Relaxed structures: Pa-3 PdSb2(111) on Fm-3m Cu(111)

1 cell of PdSb2(111) on 13 of Cu(111), with [1-10] along [3-41]; the film is strained by −0.9% and −0.9% in the plane and +1.1% along its normal. The learned potential PET-MAD placed the film on the substrate, for up to three pairs of terminations. DFT then relaxed up to 6 Å on each side of the interface, with the rest of the substrate held and the rest of the film rigid, and the same atoms of each slab alone.

The interface (78 Cu, 16 Pd and 32 Sb atoms), relaxed in r2SCAN+rVV10:
126
Lattice="-2.5239 8.7432 0 -6.3098 -6.5574 0 0 0 40.32" pbc="T T F"
Cu -6.309 -3.648 7.188
Cu -3.785 -3.648 7.188
Cu -7.571 -1.462 7.188
Cu -5.047 -1.462 7.188
Cu -2.523 -1.462 7.188
Cu -6.309 0.724 7.188
Cu -3.785 0.724 7.188
Cu -1.261 0.724 7.188
Cu -7.571 2.909 7.188
Cu -5.047 2.909 7.188
Cu -2.523 2.909 7.188
Cu -3.785 5.095 7.188
Cu -2.523 7.281 7.188
Cu -6.31 -5.106 9.215
Cu -5.048 -2.92 9.215
Cu -6.31 -0.734 9.215
Cu -3.786 -0.734 9.215
Cu -1.262 -0.734 9.215
Cu -7.572 1.452 9.215
Cu -5.048 1.452 9.215
Cu -2.524 1.452 9.215
Cu -6.31 3.638 9.215
Cu -3.786 3.638 9.215
Cu -1.262 3.638 9.215
Cu -5.048 5.823 9.215
Cu -2.524 5.823 9.215
Cu -5.043 -4.369 11.248
Cu -6.305 -2.184 11.248
Cu -3.781 -2.184 11.248
Cu -7.567 0.002 11.248
Cu -5.043 0.002 11.248
Cu -2.519 0.002 11.248
Cu -8.829 2.188 11.248
Cu -6.305 2.188 11.248
Cu -3.781 2.188 11.248
Cu -1.257 2.188 11.248
Cu -5.043 4.374 11.248
Cu -2.519 4.374 11.248
Cu -3.781 6.559 11.248
Cu -6.321 -3.628 13.29
Cu -3.783 -3.637 13.309
Cu -7.588 -1.448 13.308
Cu -5.051 -1.444 13.277
Cu -2.524 -1.449 13.29
Cu -6.308 0.744 13.277
Cu -1.27 0.74 13.326
Cu -3.788 0.755 13.305
Cu -7.581 2.932 13.312
Cu -5.063 2.939 13.29
Cu -2.535 2.914 13.293
Cu -3.778 5.115 13.296
Cu -2.528 7.3 13.317
Cu -5.051 -2.893 15.313
Cu -6.322 -0.703 15.302
Cu -3.78 -0.693 15.3
Cu -7.525 1.454 15.326
Cu -5.057 1.526 15.326
Cu -1.304 3.639 15.339
Cu -3.801 3.67 15.319
Cu -5.021 5.848 15.342
Cu -6.322 -5.027 15.359
Cu -1.305 -0.729 15.377
Cu -2.519 1.469 15.411
Cu -6.341 3.661 15.401
Cu -2.533 5.888 15.403
Cu -5.038 0.087 17.244
Cu -8.757 2.198 17.183
Cu -6.352 -2.196 17.263
Cu -3.746 -2.13 17.273
Cu -2.556 4.41 17.338
Cu -3.759 2.234 17.373
Cu -5.055 4.413 17.362
Cu -5.034 -4.343 17.516
Cu -7.567 0.019 17.518
Cu -2.49 0.052 17.551
Cu -6.306 2.214 17.568
Cu -1.229 2.187 17.595
Cu -3.774 6.626 17.635
Sb -5.142 -1.361 19.35
Pd -0.355 0.147 19.518
Pd -3.279 -3.216 19.579
Pd -4.609 1.197 19.575
Pd -1.353 4.474 19.568
Sb -3.887 3.716 19.717
Sb -6.897 1.862 20.753
Sb -1.692 -1.577 20.892
Sb -0.856 2.264 20.907
Sb -4.575 -3.585 21.874
Sb -7.412 -0.752 21.854
Sb -3.655 0.257 21.873
Sb -3.955 3.708 22.702
Pd -5.223 -1.379 23.292
Pd -2.067 1.914 23.282
Pd -6.477 2.976 23.255
Pd -3.333 6.263 23.273
Sb -0.168 0.079 23.736
Sb -6.776 -3.038 24.695
Sb -3.009 -1.902 24.696
Sb -5.874 0.795 24.694
Sb -3.305 1.544 25.635
Sb -6.169 4.24 25.635
Sb -2.4 5.371 25.635
Sb -0.172 0.074 26.587
Pd -5.852 -3.934 27.061
Pd -2.696 -0.652 27.06
Pd -7.112 0.439 27.06
Pd -3.959 3.719 27.061
Sb -5.22 -1.383 27.533
Sb -5.467 2.045 28.503
Sb -1.756 3.24 28.502
Sb -4.652 5.862 28.5
Sb -4.867 -4.818 29.368
Sb -2.421 0.635 29.369
Sb -2.062 6.588 29.368
Sb -5.222 -1.384 30.423
Pd -0.17 0.075 30.637
Pd -3.355 -3.257 30.893
Pd -4.529 1.168 30.894
Pd -1.467 4.497 30.889
Sb -3.96 3.719 31.713
Sb -1.771 -1.466 32.141
Sb -6.871 1.648 32.149
Sb -0.714 2.226 32.144
Sb -4.223 -4.385 33.23
Sb -3.123 0.985 33.23
Sb -2.023 5.797 33.226

The strained slab of Pa-3 PdSb2(111) alone (16 Pd and 32 Sb atoms), relaxed in r2SCAN+rVV10:
48
Lattice="-2.5239 8.7432 0 -6.3098 -6.5574 0 0 0 28" pbc="T T F"
Sb -5.207 -1.403 6.892
Pd -3.379 -3.201 7.524
Pd -0.177 0.061 7.464
Pd -4.603 1.08 7.511
Pd -1.383 4.474 7.514
Sb -3.973 3.678 7.629
Sb -1.644 -1.661 8.684
Sb -6.771 1.878 8.671
Sb -0.92 2.21 8.675
Sb -4.706 -3.564 9.708
Sb -7.333 -0.722 9.705
Sb -3.599 0.142 9.701
Sb -3.932 3.694 10.491
Pd -2.054 1.894 11.111
Pd -6.464 3 11.11
Pd -3.31 6.249 11.106
Pd -5.213 -1.387 11.163
Sb -0.158 0.063 11.606
Sb -6.764 -3.046 12.555
Sb -2.997 -1.91 12.555
Sb -5.862 0.788 12.554
Sb -3.293 1.537 13.495
Sb -6.157 4.233 13.495
Sb -2.388 5.364 13.494
Sb -0.161 0.066 14.446
Pd -5.84 -3.941 14.92
Pd -2.684 -0.66 14.92
Pd -7.101 0.431 14.92
Pd -3.947 3.711 14.921
Sb -5.208 -1.39 15.393
Sb -5.455 2.037 16.362
Sb -1.744 3.232 16.362
Sb -4.64 5.855 16.36
Sb -4.855 -4.826 17.228
Sb -2.409 0.628 17.229
Sb -2.05 6.58 17.228
Sb -5.21 -1.391 18.283
Pd -0.158 0.068 18.497
Pd -1.455 4.489 18.749
Pd -3.344 -3.264 18.753
Pd -4.517 1.16 18.754
Sb -3.948 3.711 19.573
Sb -1.76 -1.474 20
Sb -6.859 1.641 20.008
Sb -0.703 2.219 20.003
Sb -3.111 0.977 21.089
Sb -6.735 4.35 21.09
Sb -2.011 5.789 21.085

The interface (78 Cu, 16 Pd and 32 Sb atoms), relaxed in r2SCAN+rVV10:
126
Lattice="-2.5239 8.7432 0 -6.3098 -6.5574 0 0 0 40.32" pbc="T T F"
Cu -6.309 -3.648 6.734
Cu -3.785 -3.648 6.734
Cu -7.571 -1.462 6.734
Cu -5.047 -1.462 6.734
Cu -2.523 -1.462 6.734
Cu -6.309 0.724 6.734
Cu -3.785 0.724 6.734
Cu -1.261 0.724 6.734
Cu -7.571 2.909 6.734
Cu -5.047 2.909 6.734
Cu -2.523 2.909 6.734
Cu -3.785 5.095 6.734
Cu -2.523 7.281 6.734
Cu -6.31 -5.106 8.762
Cu -5.048 -2.92 8.762
Cu -6.31 -0.734 8.762
Cu -3.786 -0.734 8.762
Cu -1.262 -0.734 8.762
Cu -7.572 1.452 8.762
Cu -5.048 1.452 8.762
Cu -2.524 1.452 8.762
Cu -6.31 3.638 8.762
Cu -3.786 3.638 8.762
Cu -1.262 3.638 8.762
Cu -5.048 5.823 8.762
Cu -2.524 5.823 8.762
Cu -5.043 -4.369 10.794
Cu -6.305 -2.184 10.794
Cu -3.781 -2.184 10.794
Cu -7.567 0.002 10.794
Cu -5.043 0.002 10.794
Cu -2.519 0.002 10.794
Cu -8.829 2.188 10.794
Cu -6.305 2.188 10.794
Cu -3.781 2.188 10.794
Cu -1.257 2.188 10.794
Cu -5.043 4.374 10.794
Cu -2.519 4.374 10.794
Cu -3.781 6.559 10.794
Cu -6.317 -3.633 12.845
Cu -3.807 -3.638 12.835
Cu -2.523 -1.444 12.847
Cu -6.322 0.735 12.841
Cu -3.786 0.727 12.838
Cu -1.262 0.737 12.84
Cu -5.054 2.934 12.833
Cu -3.788 5.114 12.837
Cu -7.575 -1.45 12.851
Cu -5.046 -1.438 12.864
Cu -7.571 2.91 12.851
Cu -2.532 2.918 12.85
Cu -2.529 7.298 12.856
Cu -5.048 1.492 14.828
Cu -5.1 5.829 14.85
Cu -6.295 -5.092 14.873
Cu -5.06 -2.867 14.902
Cu -6.328 -0.7 14.913
Cu -3.743 -0.716 14.939
Cu -1.258 -0.672 14.904
Cu -7.581 1.458 14.934
Cu -2.525 1.451 14.889
Cu -6.311 3.667 14.893
Cu -3.794 3.696 14.896
Cu -1.277 3.662 14.894
Cu -2.506 5.843 14.891
Cu -3.863 6.535 16.728
Cu -5.013 0.072 16.817
Cu -3.743 2.228 16.844
Cu -5.065 -4.31 16.886
Cu -6.343 -2.178 16.949
Cu -6.308 2.213 16.892
Cu -1.198 2.184 16.855
Cu -8.8 2.217 17.021
Cu -5.035 4.408 16.999
Cu -2.516 4.41 17.014
Cu -3.812 -2.158 17.075
Cu -7.574 0.008 17.102
Cu -2.472 0.013 17.184
Pd -3.235 7.121 18.949
Pd -5.376 -1.006 19.003
Pd -2.372 2.579 18.991
Pd -6.515 3.654 19.012
Sb -4.843 1.609 19.14
Sb -4.769 5.282 20.088
Sb -1.569 0.444 20.225
Sb -7.483 -0.186 20.28
Sb -5.29 -5.447 21.223
Sb -4.252 -1.759 21.211
Sb -1.772 3.789 21.218
Sb -4.654 1.796 22.088
Pd -2.764 -0.007 22.627
Pd -7.175 1.094 22.64
Pd -4.003 4.359 22.607
Pd -5.89 -3.292 22.668
Sb -3.394 6.914 23.097
Sb -3.683 -3.803 24.054
Sb -6.548 -1.106 24.052
Sb -1.141 1.618 24.054
Sb -3.979 -0.357 24.993
Sb -6.843 2.339 24.993
Sb -3.074 3.47 24.993
Sb -3.371 6.916 25.945
Pd -3.371 -2.553 26.418
Pd -0.216 0.722 26.419
Pd -4.633 1.818 26.419
Pd -1.477 5.095 26.418
Sb -5.894 -3.284 26.892
Sb -6.181 0.155 27.84
Sb -2.421 1.298 27.841
Sb -5.295 3.991 27.838
Sb -3.083 -1.295 28.759
Sb -8.091 2.03 28.755
Sb -2.719 4.708 28.756
Sb -5.897 -3.284 29.766
Pd -3.365 6.918 30.082
Pd -5.254 -0.723 30.218
Pd -2.124 2.542 30.214
Pd -6.514 3.631 30.216
Sb -4.636 1.816 30.787
Sb -7.509 -0.145 31.562
Sb -1.496 0.301 31.563
Sb -4.885 5.293 31.564
Sb -3.916 -0.883 32.588
Sb -7.328 2.543 32.584
Sb -2.655 3.783 32.583
Sb -4.633 1.816 33.662

The strained slab of Pa-3 PdSb2(111) alone (16 Pd and 32 Sb atoms), relaxed in r2SCAN+rVV10:
48
Lattice="-2.5239 8.7432 0 -6.3098 -6.5574 0 0 0 28" pbc="T T F"
Pd -3.415 6.9 6.631
Pd -5.283 -0.773 6.758
Pd -2.179 2.546 6.762
Pd -6.487 3.518 6.755
Sb -4.626 1.718 6.852
Sb -7.505 -0.062 7.843
Sb -1.606 0.296 7.862
Sb -4.861 5.174 7.852
Sb -5.367 -5.495 8.894
Sb -4.269 -1.75 8.914
Sb -1.736 3.901 8.904
Sb -4.631 1.783 9.715
Pd -5.901 -3.307 10.346
Pd -2.742 -0.028 10.298
Pd -7.178 1.078 10.288
Pd -3.998 4.347 10.287
Sb -3.377 6.889 10.8
Sb -3.687 -3.821 11.733
Sb -6.552 -1.124 11.731
Sb -1.145 1.6 11.732
Sb -3.983 -0.375 12.672
Sb -6.847 2.321 12.672
Sb -3.078 3.452 12.672
Sb -3.375 6.898 13.624
Pd -3.375 -2.571 14.097
Pd -0.22 0.705 14.098
Pd -4.637 1.8 14.098
Pd -1.481 5.077 14.097
Sb -5.898 -3.302 14.57
Sb -6.185 0.137 15.519
Sb -2.425 1.28 15.52
Sb -5.298 3.973 15.517
Sb -3.087 -1.313 16.438
Sb -8.095 2.013 16.434
Sb -2.723 4.691 16.435
Sb -5.901 -3.302 17.445
Pd -3.369 6.9 17.761
Pd -5.258 -0.741 17.897
Pd -2.128 2.524 17.893
Pd -6.518 3.613 17.895
Sb -4.639 1.798 18.465
Sb -7.513 -0.163 19.241
Sb -1.5 0.283 19.242
Sb -4.889 5.275 19.243
Sb -3.92 -0.9 20.267
Sb -7.332 2.526 20.262
Sb -2.659 3.765 20.262
Sb -4.637 1.798 21.341

The interface (78 Cu, 16 Pd and 32 Sb atoms), relaxed in r2SCAN+rVV10:
126
Lattice="-2.5239 8.7432 0 -6.3098 -6.5574 0 0 0 40.32" pbc="T T F"
Cu -6.309 -3.648 7.103
Cu -3.785 -3.648 7.103
Cu -7.571 -1.462 7.103
Cu -5.047 -1.462 7.103
Cu -2.523 -1.462 7.103
Cu -6.309 0.724 7.103
Cu -3.785 0.724 7.103
Cu -1.261 0.724 7.103
Cu -7.571 2.909 7.103
Cu -5.047 2.909 7.103
Cu -2.523 2.909 7.103
Cu -3.785 5.095 7.103
Cu -2.523 7.281 7.103
Cu -6.31 -5.106 9.13
Cu -5.048 -2.92 9.13
Cu -6.31 -0.734 9.13
Cu -3.786 -0.734 9.13
Cu -1.262 -0.734 9.13
Cu -7.572 1.452 9.13
Cu -5.048 1.452 9.13
Cu -2.524 1.452 9.13
Cu -6.31 3.638 9.13
Cu -3.786 3.638 9.13
Cu -1.262 3.638 9.13
Cu -5.048 5.823 9.13
Cu -2.524 5.823 9.13
Cu -5.043 -4.369 11.163
Cu -6.305 -2.184 11.163
Cu -3.781 -2.184 11.163
Cu -7.567 0.002 11.163
Cu -5.043 0.002 11.163
Cu -2.519 0.002 11.163
Cu -8.829 2.188 11.163
Cu -6.305 2.188 11.163
Cu -3.781 2.188 11.163
Cu -1.257 2.188 11.163
Cu -5.043 4.374 11.163
Cu -2.519 4.374 11.163
Cu -3.781 6.559 11.163
Cu -6.294 -3.641 13.233
Cu -3.794 -3.647 13.208
Cu -7.56 -1.448 13.198
Cu -5.04 -1.447 13.234
Cu -2.532 -1.427 13.199
Cu -6.321 0.736 13.229
Cu -3.793 0.752 13.233
Cu -1.267 0.766 13.233
Cu -7.597 2.918 13.233
Cu -5.066 2.917 13.2
Cu -2.515 2.935 13.208
Cu -3.792 5.112 13.174
Cu -2.543 7.307 13.203
Cu -3.819 3.656 15.188
Cu -2.517 5.843 15.186
Cu -5.06 5.875 15.189
Cu -5.003 -2.916 15.3
Cu -6.309 -0.719 15.288
Cu -3.786 -0.685 15.292
Cu -1.288 -0.65 15.253
Cu -7.629 1.451 15.292
Cu -5.079 1.478 15.289
Cu -2.536 1.543 15.3
Cu -6.355 3.627 15.26
Cu -1.217 3.663 15.251
Cu -6.319 -5.071 15.375
Cu -2.585 4.369 17.147
Cu -3.74 6.567 17.146
Cu -5.062 4.461 17.157
Cu -6.184 -2.201 17.319
Cu -5.053 0.025 17.337
Cu -2.562 0.174 17.325
Cu -6.422 2.11 17.316
Cu -3.729 -2.126 17.37
Cu -7.585 -0.042 17.36
Cu -0.058 0.026 17.444
Cu -3.851 2.256 17.361
Cu -1.246 2.265 17.446
Cu -5.028 -4.39 17.461
Sb -1.871 -1.237 19.346
Sb -5.561 3.404 19.344
Sb -1.448 4.45 19.338
Sb -4.67 -2.146 19.89
Sb -7.098 0.763 19.881
Sb -3.322 1.443 19.862
Sb -6.274 -5.114 20.593
Pd -5.016 0.027 21.45
Pd -1.885 3.165 21.548
Pd -3.015 7.675 21.542
Pd -6.358 4.453 21.562
Sb -3.745 5.095 21.978
Sb -6.659 -1.584 22.914
Sb -2.81 -0.611 22.919
Sb -5.59 2.219 22.928
Sb -4.752 -3.434 23.869
Sb -8.15 1.499 23.87
Sb -2.171 1.958 23.876
Sb -3.757 5.105 24.829
Pd -6.282 -5.094 25.304
Pd -3.125 -1.817 25.303
Pd -7.544 -0.722 25.302
Pd -4.389 2.555 25.302
Sb -5.02 0.005 25.776
Sb -6.888 -2.904 26.727
Sb -1.565 -0.156 26.729
Sb -6.606 3.077 26.729
Sb -3.433 -3.069 27.668
Sb -3.152 2.918 27.668
Sb -2.165 6.726 27.668
Sb -5.019 0.005 28.618
Pd -3.76 5.107 29.046
Pd -5.664 -2.555 29.093
Pd -2.482 0.731 29.093
Pd -6.915 1.839 29.093
Sb -6.281 -5.095 29.745
Sb -1.961 -1.516 30.514
Sb -5.228 3.412 30.512
Sb -1.56 4.674 30.512
Sb -4.549 -2.225 31.527
Sb -7.181 0.71 31.528
Sb -3.323 1.524 31.53
Sb -6.278 -5.104 32.63
Pd -5.017 0 32.715
Pd -1.894 3.334 32.708
Pd -6.213 4.379 32.706
Pd -3.152 7.588 32.71
Sb -3.753 5.097 33.315

The strained slab of Pa-3 PdSb2(111) alone (16 Pd and 32 Sb atoms), relaxed in r2SCAN+rVV10:
48
Lattice="-2.5239 8.7432 0 -6.3098 -6.5574 0 0 0 28" pbc="T T F"
Sb -7.046 -2.327 6.929
Sb -2.004 -0.592 6.937
Sb -6.179 2.956 6.951
Sb -3.562 1.691 7.948
Sb -4.32 -2.107 8.022
Sb -7.223 0.454 8.005
Sb -6.294 -5.098 8.465
Pd -1.832 3.332 9.239
Pd -6.294 4.326 9.291
Pd -3.208 7.673 9.263
Pd -5.032 0.026 9.473
Sb -3.78 5.101 9.694
Sb -6.653 -1.637 10.772
Sb -2.807 -0.546 10.764
Sb -5.664 2.233 10.773
Sb -4.721 -3.497 11.63
Sb -8.244 1.491 11.626
Sb -2.154 2.058 11.61
Sb -3.774 5.115 12.604
Pd -6.299 -5.083 13.079
Pd -3.143 -1.807 13.078
Pd -7.562 -0.711 13.078
Pd -4.406 2.565 13.078
Sb -5.037 0.015 13.551
Sb -6.906 -2.893 14.503
Sb -1.583 -0.145 14.504
Sb -6.624 3.087 14.504
Sb -3.451 -3.058 15.443
Sb -3.169 2.929 15.444
Sb -2.183 6.737 15.444
Sb -5.037 0.015 16.394
Pd -3.778 5.117 16.822
Pd -5.681 -2.544 16.868
Pd -2.5 0.741 16.869
Pd -6.933 1.85 16.868
Sb -6.299 -5.085 17.521
Sb -1.978 -1.505 18.29
Sb -5.246 3.422 18.288
Sb -1.577 4.684 18.288
Sb -4.566 -2.215 19.302
Sb -7.199 0.72 19.304
Sb -3.341 1.534 19.306
Sb -6.295 -5.093 20.405
Pd -5.035 0.01 20.49
Pd -1.911 3.344 20.483
Pd -6.23 4.39 20.481
Pd -3.17 7.598 20.485
Sb -3.771 5.107 21.09
